Relaxed surfaces of TiZr4N5 (R-3m)

Miller indices refer to the conventional cell with roughly a = 3.2 Å, c = 39.0 Å. A slab's termination, or an adsorbate's site, needn't be the most stable one. Unless it was free, the lattice is the bulk crystal's, which may come from another functional.

A (1 0 -1 10) slab (25 N, 5 Ti and 20 Zr atoms), relaxed in r2SCAN:
50
Lattice="3.2002 0 0 0 15.9726 0 0 0 24.1871" pbc="T T F"
N 0 3.162 7.421
N 0 6.443 7.449
N 0 15.87 7.507
Zr 1.6 1.534 7.63
Zr 1.6 4.791 7.61
Zr 1.6 8.09 7.643
N 0 9.707 7.557
N 0 12.677 7.675
Zr 1.6 14.252 7.734
Ti 1.6 11.208 7.849
N 1.6 1.527 9.812
Zr 0 3.157 9.779
N 1.6 4.783 9.795
Zr 0 6.405 9.797
N 1.6 8.032 9.819
Zr 0 9.653 9.846
N 1.6 11.283 9.855
Ti 0 12.779 9.896
N 1.6 14.261 9.905
Zr 0 15.881 9.86
Zr 1.6 1.506 12.097
N 0 3.133 12.06
Zr 1.6 4.765 12.075
N 0 6.383 12.094
Zr 1.6 8.002 12.113
N 0 9.634 12.127
Zr 1.6 11.26 12.09
N 0 12.885 12.062
Ti 1.6 14.37 12.094
N 0 15.854 12.125
N 1.6 1.484 14.332
Zr 0 3.114 14.341
Zr 0 12.858 14.327
N 1.6 14.478 14.283
Ti 0 15.96 14.291
N 1.6 4.735 14.368
Zr 0 6.362 14.391
N 1.6 7.983 14.392
Zr 0 9.61 14.408
N 1.6 11.239 14.375
Ti 1.6 1.559 16.338
N 0 0.089 16.513
Zr 1.6 4.677 16.544
Zr 1.6 14.487 16.453
N 0 3.06 16.63
Zr 1.6 7.976 16.577
Zr 1.6 11.233 16.557
N 0 6.324 16.738
N 0 12.869 16.68
N 0 9.605 16.766

A (10-17) slab (50 N, 10 Ti and 40 Zr atoms), relaxed in r2SCAN:
100
Lattice="6.4003 0 0 -1.6001 14.5464 0 0 0 27.4126" pbc="T T F"
N 1.603 3.357 7.486
Zr 0.052 4.698 7.769
Zr 3.151 4.698 7.767
N 1.601 6.31 7.923
N 4.802 6.338 7.92
Zr -0.011 7.876 8.365
Zr 3.214 7.873 8.368
N 4.802 9.45 8.541
N 1.6 9.447 8.557
Ti 0.003 10.874 9.061
Ti 3.201 10.873 9.063
N 1.599 12.305 9.101
N 4.802 12.309 9.097
N 0.002 0.903 9.409
N 3.199 0.902 9.407
Zr 1.601 2.481 9.416
Zr 0.001 13.846 9.384
Zr 3.201 13.841 9.38
Zr 4.8 2.457 9.653
N 0.012 4.174 9.829
N 3.19 4.175 9.83
Zr 1.6 5.807 10.227
Zr 4.801 5.805 10.22
N 0.003 7.433 10.453
N 3.2 7.433 10.457
Zr 1.599 9.025 10.806
Zr 4.803 9.022 10.808
N 0.001 10.626 11.045
N 3.201 10.625 11.032
Ti 1.603 12.081 11.324
Ti 4.799 12.075 11.324
N 0 13.544 11.53
N 3.202 13.552 11.528
Zr 0.003 0.619 11.725
Zr 3.197 0.621 11.726
N 1.6 2.217 11.867
N 4.801 2.221 11.892
Zr 0.001 3.822 12.088
Zr 3.199 3.821 12.094
N 1.602 5.414 12.489
N 4.799 5.409 12.483
Zr -0.005 7.028 12.7
Zr 3.206 7.029 12.691
N 1.602 8.621 13.066
N 4.798 8.621 13.069
Zr 0 10.247 13.246
Zr 3.202 10.244 13.227
N 1.604 11.85 13.463
N 4.797 11.852 13.463
Ti 0 13.32 13.705
Ti 3.2 13.308 13.708
N 0.004 0.231 13.95
N 3.196 0.233 13.95
Zr 1.599 1.838 14.185
Zr 4.801 1.835 14.166
N 0.002 3.462 14.344
N 3.198 3.461 14.346
Zr 1.594 5.053 14.721
Zr 4.806 5.054 14.712
N 0.002 6.674 14.93
N 3.199 6.668 14.924
Zr 1.601 8.262 15.319
Zr 4.799 8.26 15.324
N -0.001 9.861 15.521
N 3.201 9.865 15.546
Zr 1.603 11.461 15.687
Zr 4.797 11.463 15.687
N -0.001 13.077 15.885
N 3.2 13.084 15.882
Ti 0.001 0.008 16.088
Ti 3.197 0.001 16.088
N 1.6 1.458 16.38
N 4.799 1.456 16.368
Zr -0.002 3.06 16.604
Zr 3.201 3.057 16.607
N 1.601 4.649 16.956
N 4.797 4.649 16.96
Zr -0.001 6.277 17.193
Zr 3.2 6.275 17.185
N 1.61 7.907 17.583
N 4.789 7.908 17.583
Zr 0 9.626 17.759
Zr 3.199 9.602 17.997
N 1.601 11.18 18.006
N 4.799 11.179 18.004
Zr -0.001 12.788 18.033
Zr 3.199 12.783 18.028
Ti 1.6 1.21 18.349
N 1.601 14.323 18.312
N 4.798 14.32 18.315
Ti 4.797 1.208 18.351
N -0.002 2.633 18.871
N 3.2 2.635 18.855
Zr 1.586 4.209 19.044
Zr 4.811 4.206 19.047
N -0.001 5.745 19.493
N 3.2 5.773 19.489
Zr 1.649 7.384 19.646
Zr 4.748 7.384 19.644
N 3.198 8.725 19.926
